Relaxed structures from a DFT study of interstitial O near the interface of amorphous HfO2 on amorphous InGaZnO4

They can include metastable forms and reference structures, such as a clean host or a free molecule. Learned potentials proposed many of the starting structures, and made any amorphous part.

A periodic cell (Ga20Hf40In20O161Zn20, charge +2), relaxed in HSE06:
261
Lattice="11 0 0 0 11 0 0 0 26.3517" pbc="T T T"
O 7.827 1.035 0.064
O 6.01 8.402 0.117
In 1.694 9.312 0.235
O 4.343 5.71 0.43
O 5.157 0.077 0.466
Ga 0.849 4.332 0.734
O 3.398 8.269 0.666
In 9.472 2.164 0.863
O 10.366 5.6 0.883
Zn 5.202 2.011 0.996
O 0.189 7.962 1.128
O 7.635 9.76 1.529
Zn 6.967 7.5 1.584
O 7.169 5.428 1.69
In 4.821 9.546 1.797
In 1.866 1.034 1.888
In 9.688 9.538 1.854
O 0.729 10.289 1.856
O 0.798 2.859 2.016
O 1.826 5.373 1.992
Zn 7.239 0.574 2.054
O 3.634 2.137 2.198
Ga 8.985 5.509 2.231
In 3.614 6.595 2.182
O 6.594 2.409 2.347
O 8.775 7.444 2.303
Ga 0.641 6.772 2.474
O 9.231 0.897 2.643
O 9.244 3.673 2.624
O 5.331 7.732 2.765
O 3.199 10.428 2.806
Zn 2.919 3.764 2.89
Zn 6.162 4.2 2.857
O 1.982 7.813 3.142
O 5.846 10.825 3.397
O 4.492 4.878 3.459
O 10.459 5.93 3.643
Ga 1.643 9.606 3.561
Zn 4.224 0.912 3.68
Zn 8.157 2.437 3.765
In 0.106 3.857 3.791
O 10.284 9.293 3.92
O 1.24 0.579 4.089
O 7.689 5.967 4.508
In 9.111 7.599 4.503
In 10.208 0.374 4.552
O 1.995 3.989 4.605
In 5.805 7.116 4.686
Ga 6.853 10.339 4.819
O 6.83 3.239 4.998
O 3.708 6.81 4.986
O 7.265 8.606 5.001
O 8.202 0.616 5.214
O 10.248 2.602 5.182
O 3.773 1.671 5.391
O 2.067 9.405 5.443
In 3.654 4.797 5.531
Ga 7.302 4.78 5.855
Zn 5.496 2.138 5.955
In 2.031 0.616 6.059
Ga 3.021 7.997 6.144
O 6.029 0.083 6.32
O 5.672 5.558 6.273
O 9.926 7.514 6.459
O 10.97 10.745 6.473
Zn 0.418 8.793 6.675
O 4.753 8.482 6.755
Ga 10.68 3.014 6.915
Ga 7.801 0.965 7.029
O 8.401 4.835 7.339
O 0.131 4.726 7.361
O 1.837 7.392 7.401
Ga 4.878 10.171 7.407
Ga 9.821 6.044 7.504
O 1.037 1.892 7.624
O 6.543 2.264 7.635
O 3.344 4.405 7.562
Zn 5.617 6.947 7.644
O 3.163 10.77 7.686
O 9.233 2.141 7.761
Zn 1.799 5.547 8.028
O 8.484 10.616 8.094
In 10.453 0.375 8.408
O 7.278 7.173 8.592
O 0.689 9.546 8.803
In 7.846 3.447 8.894
O 5.719 10.546 9.001
Zn 2.12 2.235 9.143
In 7.863 9.014 9.112
Zn 5.54 1.504 9.192
Ga 4.263 4.524 9.227
O 4.571 6.426 9.169
Ga 2.439 10.02 9.23
O 10.319 6.586 9.258
O 4.024 2.636 9.603
O 6.157 4.47 9.929
Ga 0.053 8.212 9.923
O 3.706 8.898 9.943
O 2.482 5.334 10.045
O 2.327 0.451 10.332
O 7.073 1.924 10.317
O 10.147 0.899 10.372
Ga 3.237 7.093 10.429
In 6.387 6.576 10.498
O 9.476 8.948 10.506
O 9.01 3.908 10.595
Ga 5.189 9.774 10.649
Ga 9.672 5.632 10.722
O 6.692 8.757 10.844
O 1.481 2.719 10.945
O 1.501 7.821 10.98
In 8.366 0.684 11.318
O 5.224 0.539 11.499
Zn 0.72 0.638 11.492
O 8.242 6.419 11.527
In 3.47 1.864 11.61
Ga 1.787 4.402 11.589
Zn 6.858 3.401 11.679
O 4.58 6.763 11.743
O 0.053 5.167 11.838
O 3.592 3.955 12.133
In 8.757 8.455 12.437
In 9.936 3.252 12.479
O 4.774 9.563 12.616
O 0.539 9.997 12.579
O 8.075 2.178 12.85
Ga 1.162 8.318 12.838
Ga 4.497 5.349 12.868
O 3.524 9.47 12.9
O 8.176 10.484 12.931
O 6.218 4.572 13.089
O 10.993 1.627 13.158
O 10.511 7.505 13.258
O 2.905 1.094 13.456
O 1.32 4.043 13.539
O 2.095 6.844 13.526
Zn 7.79 5.83 13.633
O 7.399 7.674 13.702
O 9.442 4.659 13.946
Zn 10.668 10.779 14.034
Hf 0.287 5.773 14.123
Zn 6.165 8.95 14.144
Hf 1.573 2.276 14.42
Hf 7.673 0.963 14.599
O 4.296 5.59 14.695
Zn 3.046 10.493 14.653
O 1.825 8.935 14.989
O 5.868 2.219 15.076
O 9.324 0.057 15.33
Hf 5.696 4.242 15.298
O 4.688 8.368 15.319
Hf 3.025 7.207 15.377
O 6.591 10.452 15.36
O 0.967 0.372 15.629
O 7.311 5.268 15.61
O 8.62 2.424 15.747
O 2.963 2.798 15.839
O 1.649 5.684 15.842
O 0.278 2.9 15.852
O 10.211 6.066 15.852
Hf 9.123 4.377 16.163
O 4.088 10.835 16.236
Hf 4.584 1.667 16.634
Hf 10.23 1.326 16.678
Hf 5.657 9.279 16.902
Hf 1.06 9.632 16.866
O 7.329 8.128 17.036
O 5.272 4.005 17.186
O 2.244 7.824 17.236
O 10.617 8.208 17.224
Hf 1.753 3.435 17.443
Hf 0.519 6.396 17.46
O 10.785 4.332 17.627
O 4.92 7.502 17.838
O 10.383 10.61 17.827
O 8.221 4.754 17.914
O 5.84 1.457 18.112
Hf 6.708 6.269 18.13
Hf 8.893 8.812 18.201
O 9.285 2.006 18.334
O 3.408 2.396 18.335
O 2.254 10.265 18.272
O 0.971 1.879 18.358
O 2.001 5.196 18.571
O 7.842 10.468 18.622
O 5.046 9.906 18.756
Hf 3.43 8.51 19.064
Hf 5.196 3.287 19.215
Hf 9.723 3.822 19.31
O 10.483 6.123 19.335
O 8.017 7.246 19.268
O 5.701 5.34 19.558
Hf 9.544 0.445 19.681
Hf 2.486 0.85 19.656
O 1.546 7.814 19.751
Hf 6.222 0.265 19.875
O 9.88 9.049 19.995
O 6.782 2.56 20.234
O 4.481 1.307 20.398
Hf 1.277 5.8 20.402
O 8.504 4.799 20.507
O 0.442 0.239 20.569
O 2.869 9.974 20.627
O 0.351 4.02 20.665
O 4.164 7.62 20.699
O 9.604 2.243 20.791
O 4.119 3.872 20.815
O 8.031 0.2 21.004
Hf 9.177 6.661 20.951
Hf 0.685 9.18 21.094
O 2.196 2.036 21.33
O 5.929 9.924 21.536
Hf 4.571 5.748 21.623
Hf 7.496 3.576 21.811
O 0.062 7.015 21.777
Hf 0.312 2.243 21.875
O 7.881 7.822 21.912
O 2.455 5.934 22.001
O 6.426 5.247 22.24
Hf 4.051 2.352 22.324
Hf 4.091 9.237 22.281
Hf 7.842 9.774 22.445
O 2.002 8.694 22.614
O 10.052 9.569 22.581
O 3.951 0.239 22.847
O 6.085 2.459 22.906
O 8.849 5.542 22.851
O 5.016 7.393 23.114
O 4.072 4.309 23.218
O 8.634 2.876 23.333
O 0.555 0.822 23.447
O 0.335 3.396 23.523
Hf 1.466 6.969 23.475
Hf 7.183 6.71 23.572
O 8.467 0.068 24.052
O 7.202 8.733 24.145
O 3.204 2.126 24.297
Hf 9.632 4.407 24.392
Hf 10.36 10.417 24.399
O 3.903 9.274 24.509
O 6.073 0.295 24.56
Hf 7.216 2.002 24.618
O 0.025 6.02 24.59
O 2.895 6.352 24.716
Hf 4.076 0.247 24.868
O 5.838 5.825 24.883
O 0.57 8.619 24.906
Hf 1.153 2.07 24.995
Hf 3.95 4.355 25.181
O 8.454 6.317 25.252
Hf 4.53 7.423 25.316
O 5.518 3.055 25.726
O 8.202 3.579 25.683
Hf 7.237 10.016 25.791
O 10.751 0.809 25.922
O 10.711 3.334 25.946
Hf 10.113 7.264 25.882
O 9.27 9.23 25.911
O 2.214 3.692 26.004
O 2.335 0.378 26.114
Zn 6.821 4.842 26.243

A periodic cell (Ga20Hf40In20O160Zn20), relaxed in r2SCAN:
260
Lattice="11 0 0 0 11 0 0 0 26.3517" pbc="T T T"
O 7.918 1.014 0.047
O 6.097 8.362 0.074
In 1.758 9.295 0.22
O 4.414 5.685 0.435
O 5.217 0.059 0.463
Ga 0.893 4.325 0.705
O 3.473 8.247 0.669
In 9.568 2.135 0.896
O 10.394 5.572 0.86
Zn 5.271 1.999 1.005
O 0.237 7.942 1.113
O 7.64 9.749 1.521
Zn 7.014 7.481 1.578
O 7.206 5.4 1.699
In 4.875 9.548 1.822
In 9.72 9.558 1.845
O 0.78 10.271 1.833
In 1.91 1.023 1.906
O 0.78 2.826 1.971
O 1.87 5.353 1.969
Zn 7.304 0.574 2.063
O 3.688 2.132 2.191
Ga 9.026 5.485 2.214
In 3.672 6.583 2.205
O 8.817 7.433 2.29
O 6.662 2.396 2.368
Ga 0.682 6.754 2.465
O 9.304 0.795 2.611
O 9.249 3.631 2.636
O 5.402 7.728 2.771
O 3.23 10.426 2.824
Zn 2.976 3.757 2.873
Zn 6.231 4.186 2.93
O 2.015 7.805 3.126
O 5.867 10.84 3.386
O 4.533 4.862 3.458
O 10.486 5.906 3.622
Ga 1.639 9.596 3.558
Zn 4.254 0.917 3.714
In 0.13 3.825 3.781
Zn 8.167 2.446 3.874
O 10.37 9.266 3.906
O 1.245 0.607 4.079
In 9.157 7.586 4.5
In 10.21 0.351 4.573
O 2.021 3.991 4.557
O 7.705 5.971 4.56
In 5.842 7.181 4.746
Ga 6.857 10.375 4.834
O 3.729 6.835 4.924
O 6.772 3.292 5.033
O 7.333 8.652 4.974
O 8.179 0.695 5.188
O 10.193 2.602 5.158
O 3.757 1.71 5.388
O 2.094 9.426 5.416
In 3.672 4.819 5.519
Ga 7.279 4.808 5.933
In 2.039 0.594 6.078
Zn 5.432 2.172 6.075
Ga 3.044 8.016 6.108
O 5.99 0.099 6.309
O 5.67 5.639 6.341
O 9.946 7.491 6.456
O 10.968 10.712 6.467
O 4.786 8.496 6.717
Zn 0.428 8.779 6.734
Ga 10.653 2.995 6.903
Ga 7.739 0.972 7.059
O 0.115 4.719 7.295
O 1.851 7.403 7.348
O 3.287 4.472 7.515
O 8.331 4.898 7.455
Ga 9.817 6.034 7.521
Ga 4.891 10.175 7.475
O 1.009 1.88 7.571
O 9.214 2.134 7.749
O 6.496 2.26 7.696
Zn 5.578 7.009 7.736
O 3.146 10.709 7.703
O 8.46 10.528 7.944
Zn 1.743 5.59 8.041
In 10.391 0.317 8.419
O 0.681 9.507 8.787
O 7.095 7.365 8.859
In 7.863 3.386 8.978
O 5.727 10.503 9.048
Zn 2.049 2.256 9.104
Ga 4.161 4.519 9.207
O 4.539 6.407 9.232
O 10.348 6.549 9.256
In 7.59 9.277 9.299
Ga 2.439 10 9.296
Zn 5.491 1.46 9.446
O 3.916 2.691 9.524
Ga 10.987 8.22 9.937
O 6.08 4.353 9.988
O 2.409 5.415 10.006
O 3.765 8.974 10.085
O 2.173 0.509 10.255
O 7.224 1.883 10.306
O 9.979 0.739 10.38
Ga 3.241 7.156 10.499
O 9.388 8.874 10.511
O 9.111 3.922 10.604
In 6.338 6.37 10.564
Ga 9.673 5.661 10.757
O 1.335 2.814 10.863
O 1.483 7.881 10.968
Ga 4.974 10.066 11.189
O 6.831 9.62 11.262
Zn 0.593 0.658 11.435
O 5.007 0.918 11.409
In 8.197 0.423 11.454
Ga 1.653 4.489 11.529
O 8.191 6.413 11.544
In 3.259 1.962 11.627
Zn 6.505 3.117 11.715
O 4.63 6.768 11.835
O 0.064 5.371 11.898
O 3.404 4.055 12.132
In 9.599 3.182 12.55
In 8.663 8.37 12.485
O 0.946 10.103 12.653
O 7.709 1.968 12.94
Ga 1.202 8.307 12.866
O 4.279 9.596 12.858
O 10.74 1.576 13.025
Ga 4.412 5.299 12.952
O 6.127 4.461 13.125
O 8.735 10.332 13.129
O 10.502 7.596 13.318
O 2.137 6.713 13.399
O 2.563 1.285 13.455
O 1.048 3.957 13.652
Zn 7.601 5.825 13.722
O 7.145 7.653 13.662
Zn 5.515 8.486 13.708
Zn 10.463 10.686 13.784
O 9.263 4.739 13.887
Zn 2.933 10.428 14.004
Hf 0.25 5.796 14.092
Hf 1.164 2.2 14.524
Hf 6.958 1.232 14.75
O 4.326 5.544 14.776
O 1.833 8.794 14.807
O 5.106 2.251 15.128
Hf 3.057 7.195 15.31
O 0.359 0.242 15.481
Hf 5.745 4.185 15.466
O 4.772 8.267 15.492
O 8.367 0.211 15.625
O 10.317 2.704 15.556
O 7.543 2.913 15.59
O 7.252 5.468 15.778
O 1.639 5.777 15.765
O 5.747 10.86 15.774
O 10.184 5.999 15.873
O 2.99 10.797 16.011
O 2.398 2.596 16.083
Hf 9.072 4.33 16.099
Hf 4.299 1.142 16.637
Hf 9.765 1.054 16.583
Hf 1.275 9.723 16.705
O 7.559 7.902 16.893
Hf 5.978 9.138 16.976
O 10.771 8.217 17.136
O 2.409 7.862 17.198
O 5.346 4.334 17.369
Hf 0.597 6.389 17.398
O 10.955 4.192 17.531
Hf 1.823 3.338 17.821
O 10.316 10.554 17.833
O 5.845 1.518 18.027
O 8.348 4.599 17.952
Hf 6.774 6.115 18.041
O 5.178 7.536 18.044
Hf 8.994 8.686 18.144
O 9.224 1.926 18.312
O 7.5 10.087 18.338
O 3.461 2.212 18.4
O 2.101 10.262 18.412
O 4.825 10.109 18.465
O 2.159 5.234 18.578
O 0.921 1.912 18.845
Hf 3.509 8.515 19.021
Hf 5.283 3.242 19.169
Hf 9.842 3.728 19.233
O 8.144 7.131 19.209
O 10.59 6.066 19.267
Hf 6.305 0.281 19.691
Hf 9.857 0.417 19.689
O 5.872 5.287 19.678
O 1.642 7.786 19.73
Hf 2.589 0.755 19.794
O 9.976 9.033 19.955
O 6.871 2.488 20.196
O 4.595 1.24 20.439
Hf 1.385 5.804 20.385
O 8.676 4.71 20.51
O 8.168 0.065 20.723
O 0.586 0.151 20.734
O 0.475 4.024 20.656
O 4.255 7.589 20.674
O 3.014 9.894 20.653
O 9.729 2.195 20.776
O 4.18 3.816 20.779
Hf 9.255 6.601 20.898
Hf 0.776 9.089 21.095
O 2.31 2.001 21.427
O 6.021 9.913 21.437
Hf 4.708 5.705 21.545
O 0.144 6.999 21.746
Hf 7.587 3.535 21.762
O 7.95 7.791 21.846
Hf 0.42 2.287 21.886
O 2.561 5.9 21.99
Hf 4.172 2.319 22.328
O 6.539 5.195 22.261
Hf 4.222 9.19 22.268
Hf 7.929 9.749 22.328
O 2.104 8.645 22.622
O 10.113 9.529 22.561
O 8.956 5.57 22.842
O 4.046 0.196 22.851
O 6.207 2.411 22.891
O 5.128 7.364 23.093
O 4.19 4.273 23.201
O 8.763 2.869 23.278
O 0.616 0.828 23.456
O 0.45 3.426 23.525
Hf 1.561 6.918 23.46
Hf 7.264 6.706 23.556
O 8.535 0.112 23.951
O 7.298 8.759 24.072
O 3.304 2.112 24.308
Hf 9.703 4.412 24.373
Hf 10.408 10.417 24.366
O 3.993 9.236 24.517
O 6.144 0.292 24.566
Hf 7.351 1.965 24.581
O 0.108 6.009 24.598
O 2.974 6.306 24.707
Hf 4.149 0.218 24.87
O 5.92 5.803 24.88
O 0.625 8.618 24.883
Hf 1.23 2.041 25.006
Hf 4.027 4.312 25.164
O 8.515 6.335 25.237
Hf 4.606 7.382 25.32
O 8.252 3.587 25.628
O 5.594 3.043 25.744
Hf 7.282 9.994 25.77
O 10.82 0.779 25.922
O 10.764 3.309 25.918
Hf 10.173 7.27 25.86
O 9.314 9.246 25.891
O 2.279 3.675 26.003
O 2.404 0.371 26.105
Zn 6.837 4.782 26.263
